Relaxed structures from a DFT study of these cases:
- tetraisopropoxohafnium adsorbed on a full inhibitor layer of acetylacetone (enol) (bound by Hacac → C5H7O2* + ½ H2; 2.7 per nm²) on bare Cu(111)
- the reaction Hf(OiPr)4 → Hf(OiPr)3* + OiPr* (Hf(OiPr)4 = tetraisopropoxohafnium) at a full inhibitor layer of acetylacetone (enol) (bound by Hacac → C5H7O2* + ½ H2; 2.7 per nm²) on bare Cu(111)
- the reaction [C5H7O2]* + Hf(OiPr)4 → OiPr* + [C5H7O2]Hf(OiPr)3* (Hf(OiPr)4 = tetraisopropoxohafnium) at a full inhibitor layer of acetylacetone (enol) (bound by Hacac → C5H7O2* + ½ H2; 2.7 per nm²) on bare Cu(111)
- the reaction Hf(OiPr)4 → C12H27HfO4* + H* (by C-H scission; Hf(OiPr)4 = tetraisopropoxohafnium) at a full inhibitor layer of acetylacetone (enol) (bound by Hacac → C5H7O2* + ½ H2; 2.7 per nm²) on bare Cu(111)
- tetraisopropoxohafnium adsorbed on a full inhibitor layer of acetylacetone (enol) (bound by Hacac → C5H7O2* + ½ H2; 2.7 per nm²), less one molecule per cell, on bare Cu(111)
- the reaction Hf(OiPr)4 → Hf(OiPr)3* + OiPr* (Hf(OiPr)4 = tetraisopropoxohafnium) at a full inhibitor layer of acetylacetone (enol) (bound by Hacac → C5H7O2* + ½ H2; 2.7 per nm²), less one molecule per cell, on bare Cu(111)

They can include metastable forms and reference structures, such as a clean host or a free molecule. Learned potentials proposed many of the starting structures, and made any amorphous part.

A slab (C32Cu108H56HfO12), relaxed in r2SCAN+rVV10 with the first 54 atoms held:
209
Lattice="13.0813 0 0 -6.5407 11.3288 0 0 0 30" pbc="T T F"
Cu 2.907 0 6
Cu 7.267 0 6
Cu 11.628 0 6
Cu 0.727 1.259 6
Cu 5.087 1.259 6
Cu 9.448 1.259 6
Cu -1.454 2.518 6
Cu 2.907 2.518 6
Cu 7.267 2.518 6
Cu 0.727 3.776 6
Cu 5.087 3.776 6
Cu 9.448 3.776 6
Cu -1.454 5.035 6
Cu 2.907 5.035 6
Cu 7.267 5.035 6
Cu -3.634 6.294 6
Cu 0.727 6.294 6
Cu 5.087 6.294 6
Cu -1.454 7.553 6
Cu 2.907 7.553 6
Cu 7.267 7.553 6
Cu -3.634 8.811 6
Cu 0.727 8.811 6
Cu 5.087 8.811 6
Cu -5.814 10.07 6
Cu -1.453 10.07 6
Cu 2.907 10.07 6
Cu 1.454 0 8.056
Cu 5.814 0 8.056
Cu 10.174 0 8.056
Cu -0.727 1.259 8.056
Cu 3.634 1.259 8.056
Cu 7.994 1.259 8.056
Cu 1.454 2.518 8.056
Cu 5.814 2.518 8.056
Cu 10.174 2.518 8.056
Cu -0.727 3.776 8.056
Cu 3.634 3.776 8.056
Cu 7.994 3.776 8.056
Cu -2.907 5.035 8.056
Cu 1.454 5.035 8.056
Cu 5.814 5.035 8.056
Cu -0.727 6.294 8.056
Cu 3.634 6.294 8.056
Cu 7.994 6.294 8.056
Cu -2.907 7.553 8.056
Cu 1.454 7.553 8.056
Cu 5.814 7.553 8.056
Cu -5.087 8.811 8.056
Cu -0.727 8.811 8.056
Cu 3.634 8.811 8.056
Cu -2.907 10.07 8.056
Cu 1.454 10.07 8.056
Cu 5.814 10.07 8.056
Cu 8.718 0.006 10.083
Cu 2.186 1.239 10.095
Cu 6.528 1.258 10.109
Cu 10.889 1.264 10.131
Cu -0.019 2.502 10.103
Cu 4.35 2.499 10.084
Cu 8.712 2.504 10.137
Cu 2.178 3.784 10.109
Cu 6.534 3.767 10.087
Cu 10.897 3.754 10.147
Cu -0.021 5.015 10.104
Cu 4.339 5.035 10.117
Cu 8.715 5.014 10.097
Cu -2.193 6.267 10.09
Cu 2.199 6.285 10.129
Cu 6.529 6.278 10.086
Cu -4.349 7.549 10.115
Cu 0.006 7.542 10.08
Cu 4.347 7.548 10.059
Cu -2.207 8.815 10.12
Cu 2.169 8.784 10.103
Cu 6.528 8.803 10.075
Cu -0.014 10.04 10.121
Cu -4.35 10.051 10.133
Cu 4.36 10.053 10.074
Cu -2.19 11.314 10.106
Cu 6.538 11.322 10.068
Cu -1.445 7.551 12.05
Cu 2.918 10.071 12.049
Cu 0.74 1.221 12.094
Cu 5.056 1.274 12.135
Cu 2.885 2.511 12.114
Cu 7.183 2.47 12.149
Cu 9.467 3.748 12.128
Cu 0.739 3.753 12.119
Cu 5.03 3.771 12.098
Cu 7.203 5.079 12.107
Cu 0.722 6.264 12.077
Cu 5.078 6.297 12.136
Cu 9.415 6.302 12.113
Cu 7.251 7.558 12.077
Cu 5.084 8.798 12.146
Cu 7.242 10.056 12.105
Cu 0.71 11.312 12.093
Cu 5.115 11.268 12.088
Cu 2.864 0.001 12.172
Cu 9.45 1.208 12.185
Cu -1.417 2.462 12.216
Cu -1.395 5.051 12.172
Cu 2.952 7.545 12.175
Cu 0.722 8.818 12.175
Cu -1.443 10.047 12.16
Cu 2.882 5.006 12.271
Cu -3.662 8.795 12.262
H 4.436 7.556 13.125
O 7.947 3.718 13.645
O -2.755 5.08 13.783
O 1.446 7.988 13.942
O -2.416 11.003 13.877
O 9.356 1.236 14.165
O -1.192 2.613 14.2
O -3.581 8.312 14.267
O 2.793 5.562 14.401
H 6.8 6.242 14.67
H -1.173 7.867 14.693
H 2.907 9.792 14.708
H 1.172 1.773 14.837
H 6.9 8.621 14.816
C 8.098 3.593 14.92
H 5.3 9.379 14.86
C 9.964 0.506 15
H 3.772 1.915 14.986
C 10.29 4.739 15.013
H 5.239 5.444 15.029
C 0.888 7.705 15.036
H -0.408 9.403 15.011
C -0.935 1.726 15.067
C -2.838 11.121 15.083
H 7.118 1.764 15.229
H -0.693 4.963 15.216
H 6.062 3.162 15.338
C -0.421 8.357 15.329
C 5.997 6.141 15.399
C 5.994 8.731 15.408
C -3.66 8.772 15.436
C 2.717 10.581 15.449
C 11.251 0.737 15.503
C 2.278 5.66 15.523
H 1.638 10.736 15.486
C 7.052 2.787 15.613
C 9.182 4.121 15.612
C 3.935 1.128 15.728
C 0.447 1.753 15.66
C 5.353 7.437 15.717
C -1.582 5.037 15.844
C -3.417 10.104 15.836
H 4.983 1.193 16.034
H 2.711 3.635 15.996
C 1.434 6.757 15.954
H 8.75 6.843 16.109
H 0.579 2.68 16.224
H -1.649 6.061 16.224
H 11.609 0.047 16.257
H 0.655 0.899 16.305
H 6.411 5.727 16.329
O 4.27 7.412 16.342
H -0.72 8.271 16.372
H 6.208 9.243 16.353
H 3.107 10.285 16.427
C 2.567 4.572 16.529
C -4.025 7.797 16.536
H 3.304 1.288 16.603
H 7.168 2.784 16.697
H 9.247 3.904 16.671
H -1.497 4.357 16.693
H 0.791 6.526 16.803
H -3.64 10.34 16.871
H -0.033 10.545 17.046
H 3.497 4.818 17.052
H -3.158 7.627 17.182
H 8.263 8.197 17.172
H 1.786 4.473 17.283
Hf 2.763 8.131 17.658
H 8.471 0.433 17.951
O 1.189 9.191 17.956
C 0.332 10.304 18.055
H 6.412 10.656 18.164
O 4.111 9.338 18.354
H -1.394 9.086 18.508
C 7.631 0.176 18.6
H 6.971 1.044 18.669
C -0.865 9.946 18.921
O 2.645 6.766 18.988
H -1.565 10.783 18.974
H 0.333 5.376 19.073
H 4.19 11.239 19.081
C 6.129 10.332 19.168
C 4.616 10.248 19.298
H 6.574 9.351 19.355
H 2.501 4.178 19.637
H 0.101 7.056 19.591
H 1.476 11.283 19.598
C 0.52 6.091 19.879
H -0.536 9.699 19.934
H 6.544 11.045 19.883
C 2.015 6.217 20.127
C 2.66 4.882 20.456
H 3.734 5.003 20.602
C 4.19 9.82 20.695
H 0.004 5.738 20.773
H 3.102 9.764 20.756
H 4.597 8.83 20.916
H 2.181 6.908 20.966
H 2.23 4.459 21.365
H 4.546 10.522 21.451

A slab (C32Cu108H56HfO12), relaxed in r2SCAN+rVV10 with the first 54 atoms held:
209
Lattice="13.0813 0 0 -6.5407 11.3288 0 0 0 30" pbc="T T F"
Cu 2.907 0 6
Cu 7.267 0 6
Cu 11.628 0 6
Cu 0.727 1.259 6
Cu 5.087 1.259 6
Cu 9.448 1.259 6
Cu -1.454 2.518 6
Cu 2.907 2.518 6
Cu 7.267 2.518 6
Cu 0.727 3.776 6
Cu 5.087 3.776 6
Cu 9.448 3.776 6
Cu -1.454 5.035 6
Cu 2.907 5.035 6
Cu 7.267 5.035 6
Cu -3.634 6.294 6
Cu 0.727 6.294 6
Cu 5.087 6.294 6
Cu -1.454 7.553 6
Cu 2.907 7.553 6
Cu 7.267 7.553 6
Cu -3.634 8.811 6
Cu 0.727 8.811 6
Cu 5.087 8.811 6
Cu -5.814 10.07 6
Cu -1.453 10.07 6
Cu 2.907 10.07 6
Cu 1.454 0 8.056
Cu 5.814 0 8.056
Cu 10.174 0 8.056
Cu -0.727 1.259 8.056
Cu 3.634 1.259 8.056
Cu 7.994 1.259 8.056
Cu 1.454 2.518 8.056
Cu 5.814 2.518 8.056
Cu 10.174 2.518 8.056
Cu -0.727 3.776 8.056
Cu 3.634 3.776 8.056
Cu 7.994 3.776 8.056
Cu -2.907 5.035 8.056
Cu 1.454 5.035 8.056
Cu 5.814 5.035 8.056
Cu -0.727 6.294 8.056
Cu 3.634 6.294 8.056
Cu 7.994 6.294 8.056
Cu -2.907 7.553 8.056
Cu 1.454 7.553 8.056
Cu 5.814 7.553 8.056
Cu -5.087 8.811 8.056
Cu -0.727 8.811 8.056
Cu 3.634 8.811 8.056
Cu -2.907 10.07 8.056
Cu 1.454 10.07 8.056
Cu 5.814 10.07 8.056
Cu -0.005 0.015 10.127
Cu 2.156 1.243 10.126
Cu 6.519 1.243 10.092
Cu 10.896 1.253 10.1
Cu -0.005 2.503 10.115
Cu 4.362 2.494 10.085
Cu 8.726 2.505 10.111
Cu 2.174 3.771 10.065
Cu 6.549 3.78 10.108
Cu 10.895 3.771 10.113
Cu -0.021 5.029 10.101
Cu 4.359 5.038 10.087
Cu 8.704 5.03 10.116
Cu -2.195 6.28 10.097
Cu 2.188 6.296 10.095
Cu 6.537 6.266 10.135
Cu -0.002 7.54 10.073
Cu 4.355 7.543 10.055
Cu -4.351 7.558 10.134
Cu -2.2 8.813 10.128
Cu 2.187 8.789 10.089
Cu 6.522 8.795 10.083
Cu -4.356 10.049 10.121
Cu -0.016 10.056 10.09
Cu 4.363 10.058 10.108
Cu -2.19 11.315 10.101
Cu 2.186 11.325 10.088
Cu 5.09 1.288 12.146
Cu -1.419 2.534 12.106
Cu 2.901 2.549 12.076
Cu 7.24 2.468 12.106
Cu 9.385 3.711 12.112
Cu 0.748 3.802 12.104
Cu 5.059 3.773 12.095
Cu 2.898 5.017 12.105
Cu 0.75 6.297 12.12
Cu 9.425 6.324 12.125
Cu -1.408 7.542 12.09
Cu 7.256 7.55 12.106
Cu 0.745 8.782 12.113
Cu -1.399 10.021 12.144
Cu 2.879 10.033 12.105
Cu 7.238 10.035 12.098
Cu 5.082 11.248 12.132
Cu -3.694 11.315 12.12
Cu 0.738 11.298 12.098
Cu 9.399 1.206 12.165
Cu -1.388 5.049 12.162
Cu 7.233 5.028 12.241
Cu 5.053 6.29 12.153
Cu 2.905 7.531 12.192
Cu 5.064 8.769 12.16
Cu 0.721 1.256 12.253
Cu -3.635 8.804 12.278
H 4.356 7.534 13.138
O 4.333 0.015 13.619
O 10.861 1.399 13.649
O 10.167 4.935 13.607
O 0.626 1.722 14.238
O 7.332 4.542 14.215
O -3.195 8.685 14.315
H 7.425 9.613 14.419
H 3.909 4.9 14.681
H 2.166 4.592 14.775
C 4.287 0.166 14.912
C 10.773 1.527 14.942
H 8.655 1.719 14.891
H 4.238 2.288 14.897
C -2.848 4.972 14.911
H 1.13 6.719 14.862
H 5.956 7.048 14.931
H 0.938 9.994 14.895
H -0.748 4.671 15.019
H -0.2 8.655 15.01
H 6.119 10.723 14.965
H 5.829 1.596 15.102
H -1.264 6.346 15.13
C 6.836 9.963 15.271
C 4.782 1.483 15.405
C 0.142 1.894 15.386
C 7.806 4.479 15.377
C 3.04 4.899 15.354
H 7.613 7.411 15.388
H 9.253 0.18 15.522
C 9.424 1.264 15.524
C -1.507 5.328 15.457
C -3.014 9.166 15.461
C 1.834 7.086 15.599
C 0.535 9.231 15.574
C 11.851 1.829 15.749
C 9.159 4.726 15.741
C 6.582 7.455 15.74
C -2.667 10.508 15.778
C 2.899 6.258 15.962
C 6.132 8.852 15.967
H -5.55 10.431 15.979
H 3.242 4.174 16.144
C 1.662 8.39 16.093
H 2.123 1.969 16.186
H 5.835 4.234 16.177
H -3.453 7.251 16.334
H 0.056 9.753 16.403
H 4.698 1.595 16.485
H 9.336 1.619 16.549
C 1.105 2.162 16.515
C 6.867 4.093 16.49
H -1.461 5.277 16.544
H 6.405 6.851 16.629
C -3.144 8.244 16.648
H 7.024 3.037 16.735
O 5.19 9.125 16.709
H 11.639 1.946 16.804
H 1.024 3.205 16.836
H 9.371 4.715 16.804
O 3.808 6.577 16.793
H -2.61 10.743 16.834
O 2.41 8.933 16.961
H -2.186 8.177 17.173
H 0.865 1.545 17.384
H 7.055 4.663 17.4
H -3.867 8.64 17.366
H 4.22 11.316 17.747
H 1.017 5.432 18.298
H 8.102 6.466 18.289
Hf 3.92 8.093 18.321
H 2.565 4.605 18.55
H 8.519 0.186 18.766
H 7.2 8.704 18.843
C 4.11 11.217 18.838
O 5.66 7.351 18.906
H 9.441 1.684 19.029
C 1.673 4.991 19.053
O 4.004 9.859 19.154
H 6.243 11.253 19.162
C 9.386 0.618 19.269
H 12.021 1.527 19.254
C 7.937 6.749 19.331
O 2.651 7.144 19.426
C 6.867 7.828 19.435
C 11.896 0.468 19.496
H 1.153 4.157 19.532
H 8.888 7.093 19.746
H 7.616 5.863 19.885
C 2.081 6.046 20.075
H 9.246 0.515 20.347
H 11.827 0.37 20.582
H 3.972 5.165 20.594
H 1.176 6.392 20.599
C 6.67 8.28 20.876
H 5.885 9.035 20.924
C 3.059 5.489 21.099
H 7.591 8.698 21.29
H 6.369 7.425 21.487
H 2.629 4.64 21.635
H 3.326 6.261 21.821

A slab (C20Cu108H28O8), relaxed in r2SCAN+rVV10 with the first 54 atoms held:
164
Lattice="13.0813 0 0 -6.5407 11.3288 0 0 0 25" pbc="T T F"
Cu 2.907 0 6
Cu 7.267 0 6
Cu 11.628 0 6
Cu 0.727 1.259 6
Cu 5.087 1.259 6
Cu 9.448 1.259 6
Cu -1.454 2.518 6
Cu 2.907 2.518 6
Cu 7.267 2.518 6
Cu 0.727 3.776 6
Cu 5.087 3.776 6
Cu 9.448 3.776 6
Cu -1.454 5.035 6
Cu 2.907 5.035 6
Cu 7.267 5.035 6
Cu -3.634 6.294 6
Cu 0.727 6.294 6
Cu 5.087 6.294 6
Cu -1.454 7.553 6
Cu 2.907 7.553 6
Cu 7.267 7.553 6
Cu -3.634 8.811 6
Cu 0.727 8.811 6
Cu 5.087 8.811 6
Cu -5.814 10.07 6
Cu -1.453 10.07 6
Cu 2.907 10.07 6
Cu 1.454 0 8.056
Cu 5.814 0 8.056
Cu 10.174 0 8.056
Cu -0.727 1.259 8.056
Cu 3.634 1.259 8.056
Cu 7.994 1.259 8.056
Cu 1.454 2.518 8.056
Cu 5.814 2.518 8.056
Cu 10.174 2.518 8.056
Cu -0.727 3.776 8.056
Cu 3.634 3.776 8.056
Cu 7.994 3.776 8.056
Cu -2.907 5.035 8.056
Cu 1.454 5.035 8.056
Cu 5.814 5.035 8.056
Cu -0.727 6.294 8.056
Cu 3.634 6.294 8.056
Cu 7.994 6.294 8.056
Cu -2.907 7.553 8.056
Cu 1.454 7.553 8.056
Cu 5.814 7.553 8.056
Cu -5.087 8.811 8.056
Cu -0.727 8.811 8.056
Cu 3.634 8.811 8.056
Cu -2.907 10.07 8.056
Cu 1.454 10.07 8.056
Cu 5.814 10.07 8.056
Cu 13.075 0.008 10.115
Cu 2.165 1.243 10.122
Cu 6.52 1.244 10.091
Cu 10.896 1.245 10.092
Cu 0 2.497 10.111
Cu 4.362 2.489 10.096
Cu 8.72 2.506 10.103
Cu 2.174 3.769 10.068
Cu 6.537 3.78 10.107
Cu 10.893 3.764 10.113
Cu -0.021 5.02 10.102
Cu 4.347 5.021 10.074
Cu 8.697 5.023 10.107
Cu -2.198 6.27 10.086
Cu 2.188 6.296 10.111
Cu 6.541 6.265 10.109
Cu 0.001 7.522 10.06
Cu -4.358 7.553 10.115
Cu 4.343 7.559 10.143
Cu -2.201 8.807 10.113
Cu 2.199 8.795 10.123
Cu 6.509 8.798 10.093
Cu -4.354 10.053 10.102
Cu -0.012 10.054 10.085
Cu 4.354 10.062 10.147
Cu -2.182 11.315 10.099
Cu 2.19 11.313 10.099
Cu 9.402 1.26 12.134
Cu -1.413 2.527 12.104
Cu 2.905 2.546 12.096
Cu 7.236 2.484 12.099
Cu 9.391 3.733 12.111
Cu 0.751 3.79 12.115
Cu 5.053 3.762 12.113
Cu 2.904 5.003 12.127
Cu 5.066 6.245 12.082
Cu 0.725 6.265 12.126
Cu 9.419 6.315 12.099
Cu -1.424 7.526 12.065
Cu 7.238 7.529 12.092
Cu 0.698 8.758 12.058
Cu -1.419 10.011 12.137
Cu 7.269 10.044 12.073
Cu -3.646 11.308 12.111
Cu 0.715 11.318 12.081
Cu 5.12 11.297 12.132
Cu 0.767 1.261 12.221
Cu 5.094 1.286 12.175
Cu -1.401 5.028 12.167
Cu 7.234 5.026 12.236
Cu -3.666 8.785 12.211
Cu 5.105 8.802 12.218
Cu 2.888 10.063 12.165
Cu 2.866 7.479 12.262
O 10.832 1.328 13.649
O 10.16 5.022 13.643
O 4.402 0.023 13.694
O 2.281 10.169 14.106
O 0.542 1.274 14.199
O 7.355 4.529 14.226
O -3.375 8.867 14.185
O 4.855 8.882 14.233
C 2.715 7.892 14.626
C 4.142 7.905 14.61
H 5.781 6.529 14.672
C 1.933 9.082 14.653
H -1.48 6.889 14.843
H -0.162 9.508 14.803
C 10.784 1.697 14.894
H 8.765 2.341 14.855
C -2.92 5.359 14.899
C 4.154 0.187 14.959
H 4.412 2.293 15.026
H -0.808 5.291 15.146
H 2.262 7.015 15.073
C 0.169 1.943 15.197
H 4.233 5.818 15.204
C 4.848 6.718 15.207
C -3.797 9.479 15.204
H 1.727 3.361 15.331
H 7.208 9.111 15.292
H 5.855 1.372 15.393
C 7.787 4.713 15.391
C -1.644 5.953 15.393
C 0.641 9.096 15.424
H 9.013 0.716 15.461
C 9.418 1.733 15.491
C 4.773 1.407 15.562
C -1.177 2.073 15.618
C 9.074 5.198 15.738
C -3.205 10.673 15.691
H 0.354 8.11 15.786
C -4.989 8.904 15.91
C 1.248 2.628 15.991
H 8.189 7.818 15.972
H 5.858 4.192 16.163
H 5.103 6.968 16.243
H 2.014 1.899 16.261
H 0.762 9.769 16.279
H 9.417 2.119 16.508
C 6.868 4.351 16.533
H -1.662 6.162 16.462
H 4.568 1.506 16.627
H -1.35 2.504 16.596
H -3.469 10.988 16.693
H 9.237 5.422 16.785
H 0.874 3.131 16.882
H -5.149 9.338 16.897
H 7.22 3.426 17
H 6.867 5.123 17.305

A slab (C20Cu108H28O8), relaxed in r2SCAN+rVV10 with the first 54 atoms held:
164
Lattice="13.0813 0 0 -6.5407 11.3288 0 0 0 25" pbc="T T F"
Cu 2.907 0 6
Cu 7.267 0 6
Cu 11.628 0 6
Cu 0.727 1.259 6
Cu 5.087 1.259 6
Cu 9.448 1.259 6
Cu -1.454 2.518 6
Cu 2.907 2.518 6
Cu 7.267 2.518 6
Cu 0.727 3.776 6
Cu 5.087 3.776 6
Cu 9.448 3.776 6
Cu -1.454 5.035 6
Cu 2.907 5.035 6
Cu 7.267 5.035 6
Cu -3.634 6.294 6
Cu 0.727 6.294 6
Cu 5.087 6.294 6
Cu -1.454 7.553 6
Cu 2.907 7.553 6
Cu 7.267 7.553 6
Cu -3.634 8.811 6
Cu 0.727 8.811 6
Cu 5.087 8.811 6
Cu -5.814 10.07 6
Cu -1.453 10.07 6
Cu 2.907 10.07 6
Cu 1.454 0 8.056
Cu 5.814 0 8.056
Cu 10.174 0 8.056
Cu -0.727 1.259 8.056
Cu 3.634 1.259 8.056
Cu 7.994 1.259 8.056
Cu 1.454 2.518 8.056
Cu 5.814 2.518 8.056
Cu 10.174 2.518 8.056
Cu -0.727 3.776 8.056
Cu 3.634 3.776 8.056
Cu 7.994 3.776 8.056
Cu -2.907 5.035 8.056
Cu 1.454 5.035 8.056
Cu 5.814 5.035 8.056
Cu -0.727 6.294 8.056
Cu 3.634 6.294 8.056
Cu 7.994 6.294 8.056
Cu -2.907 7.553 8.056
Cu 1.454 7.553 8.056
Cu 5.814 7.553 8.056
Cu -5.087 8.811 8.056
Cu -0.727 8.811 8.056
Cu 3.634 8.811 8.056
Cu -2.907 10.07 8.056
Cu 1.454 10.07 8.056
Cu 5.814 10.07 8.056
Cu 2.172 1.248 10.07
Cu 6.521 1.248 10.072
Cu 10.892 1.251 10.119
Cu -0.022 2.499 10.092
Cu 4.356 2.498 10.085
Cu 8.707 2.511 10.093
Cu 2.188 3.774 10.11
Cu 6.537 3.785 10.11
Cu 10.892 3.758 10.116
Cu -0.011 5.025 10.117
Cu 4.332 5.014 10.111
Cu 8.709 5.038 10.109
Cu -2.181 6.283 10.124
Cu 2.181 6.275 10.117
Cu 6.545 6.281 10.09
Cu -4.353 7.547 10.13
Cu -0.009 7.537 10.127
Cu 4.347 7.543 10.08
Cu 2.178 8.799 10.108
Cu 6.554 8.789 10.087
Cu -4.346 10.049 10.105
Cu -0.008 10.046 10.095
Cu 4.351 10.07 10.09
Cu -2.191 11.316 10.084
Cu 2.171 11.308 10.095
Cu 6.518 11.316 10.096
Cu -2.187 8.777 10.155
Cu 2.905 0.012 12.123
Cu 7.229 0.016 12.113
Cu 0.762 1.221 12.101
Cu 5.063 1.244 12.143
Cu 9.381 1.25 12.103
Cu 2.904 2.472 12.122
Cu 7.203 2.482 12.125
Cu 0.744 3.718 12.093
Cu 5.054 3.726 12.121
Cu 9.349 3.691 12.098
Cu -1.395 4.996 12.145
Cu 0.726 6.213 12.126
Cu -3.638 6.318 12.118
Cu 5.046 6.272 12.072
Cu 2.985 7.558 12.123
Cu 7.232 7.568 12.13
Cu 5.108 8.783 12.08
Cu 0.7 8.889 12.124
Cu -1.464 10.103 12.119
Cu 2.917 10.077 12.139
Cu 7.252 10.073 12.097
Cu 11.657 2.465 12.167
Cu 7.167 4.988 12.184
Cu -1.455 7.558 12.232
Cu -3.653 8.86 12.219
Cu 5.109 11.301 12.15
Cu 2.913 4.993 12.256
O 10.094 4.859 13.543
O 1.47 7.627 13.552
O 7.554 6.334 13.793
O 3.968 11.129 13.906
O 11.586 2.433 14.123
O -1.338 7.091 14.209
O -3.846 8.531 14.16
O 2.58 5.088 14.267
H 8.063 3.771 14.782
C 9.901 4.818 14.832
H 5.078 6.077 14.794
C 1.543 7.834 14.836
H 1.793 9.935 14.785
C 7.08 6.718 14.933
H 4.677 8.842 14.911
H 0.129 9.405 14.871
H 1.023 2.861 15.008
C 4.632 10.97 14.998
C -0.867 1.916 15.09
H 9.463 2.759 15.08
C -4.604 8.771 15.137
H -5.05 10.834 15.171
C 9.014 3.726 15.325
C -1.879 6.89 15.326
C 1.129 9.202 15.262
H 6.151 4.856 15.443
C 2.468 5.577 15.415
C 5.932 5.925 15.468
C 11.985 0.617 15.579
C 7.514 7.853 15.61
C 0.194 2.768 15.724
C -2.655 5.76 15.687
C 1.995 6.883 15.726
C 4.528 9.629 15.659
C -4.488 10.121 15.788
H -3.449 10.453 15.787
H -0.196 3.776 15.883
H -1.666 8.91 15.976
H 3.528 9.495 16.072
H 3.345 3.798 16.226
H 1.144 9.341 16.343
H 8.833 3.792 16.397
C -1.661 7.914 16.412
H 12.525 0.328 16.471
H 5.652 6.228 16.476
H 7.005 8.095 16.533
H 5.254 9.512 16.46
C 2.865 4.707 16.585
H 0.577 2.353 16.656
H -2.953 5.689 16.724
H 2 7.16 16.774
H -4.898 10.142 16.798
H -0.682 7.748 16.871
H 1.978 4.439 17.164
H -2.423 7.848 17.189
H 3.536 5.243 17.258
